Relaxed crystal structures

CoZrRuO6 (P-31c), relaxed in r2SCAN+U:
{"group": "P-31c", "cell": {"a": 4.994, "c": 8.681}, "sites": [["Co", "2c", "1/3", "2/3", 0.25], ["Zr", "2d", "2/3", "1/3", 0.25], ["Ru", "2b", 0, 0, 0], ["O", "12i", 0.0229, 0.337, 0.125]]}

CoZrRuO6 (P21/c), relaxed in r2SCAN+U:
{"group": "P2_1/c", "cell": {"a": 5.043, "b": 13.814, "c": 5.295, "beta": 90.5}, "sites": [["Zr", "4e", 0.2354, 0.0001, 0.2161], ["Co", "4e", 0.8293, 0.1698, 0.3416], ["Ru", "4e", 0.3389, 0.1717, 0.6459], ["O", "4e", 0.5369, 0.0872, 0.4149], ["O", "4e", 1.0319, 0.0883, 0.5621], ["O", "4e", 0.937, 0.0842, 0.0817], ["O", "4e", 0.4375, 0.0837, 0.9054], ["O", "4e", 0.6686, 0.2597, 0.1182], ["O", "4e", 0.1641, 0.2611, 0.8584]]}

CoZrRuO6 (P312), relaxed in r2SCAN+U:
{"group": "P312", "cell": {"a": 4.933, "c": 4.586}, "sites": [["Zr", "1a", 0, 0, 0], ["Co", "1d", "1/3", "2/3", 0.5], ["Ru", "1f", "2/3", "1/3", 0.5], ["O", "6l", 0.3451, -0.0048, 0.2698]]}

CoZrRuO6 (P-31c), relaxed in r2SCAN+U:
{"group": "P-31c", "cell": {"a": 4.933, "c": 9.169}, "sites": [["Zr", "2b", 0, 0, 0], ["Co", "2c", "1/3", "2/3", 0.25], ["Ru", "2d", "2/3", "1/3", 0.25], ["O", "12i", 0.0053, 0.3502, 0.1349]]}

CoZrRuO6 (P2/m), relaxed in r2SCAN+U:
{"group": "P2/m", "cell": {"a": 4.925, "b": 8.594, "c": 4.582, "beta": 90.56}, "sites": [["Zr", "1a", 0, 0, 0], ["Zr", "1e", 0.5, 0.5, 0], ["Ru", "2k", 0, 0.3249, 0.5], ["Co", "2l", 0.5, 0.1611, 0.5], ["O", "2m", 0.3387, 0, 0.2795], ["O", "2n", 0.8492, 0.5, 0.2634], ["O", "4o", 0.8201, 0.1731, 0.266], ["O", "4o", 0.3273, 0.3262, 0.2713]]}

CoZrRuO6 (P21/c), relaxed in r2SCAN+U:
{"group": "P2_1/n", "cell": {"a": 5.286, "b": 5.092, "c": 14.026, "beta": 89.54}, "sites": [["Zr", "4e", 0.2194, 0.2396, 0.0013], ["Co", "4e", 0.3286, 0.845, 0.1701], ["Ru", "4e", 0.6482, 0.3391, 0.1709], ["O", "4e", 0.4244, 0.5308, 0.0869], ["O", "4e", 0.5623, 0.0371, 0.0881], ["O", "4e", 0.0774, 0.937, 0.0806], ["O", "4e", 0.9092, 0.4354, 0.0821], ["O", "4e", 0.6279, 0.6667, 0.2408], ["O", "4e", 0.3747, 0.1767, 0.2412]]}

CoZrRuO6 (Pna21), relaxed in r2SCAN+U:
{"group": "Pna2_1", "cell": {"a": 10.59, "b": 4.928, "c": 7.076}, "sites": [["Co", "4a", 0.1339, 0.0641, 0], ["Zr", "4a", 0.0502, 0.5469, 0.2538], ["Ru", "4a", 0.1424, 0.0665, 0.5079], ["O", "4a", 0.0234, 0.7508, 0.5515], ["O", "4a", 0.0264, 0.7484, 0.957], ["O", "4a", 0.1122, 0.211, 0.7578], ["O", "4a", 0.1445, 0.9183, 0.2525], ["O", "4a", 0.2076, 0.3937, 0.0767], ["O", "4a", 0.2091, 0.4032, 0.4327]]}
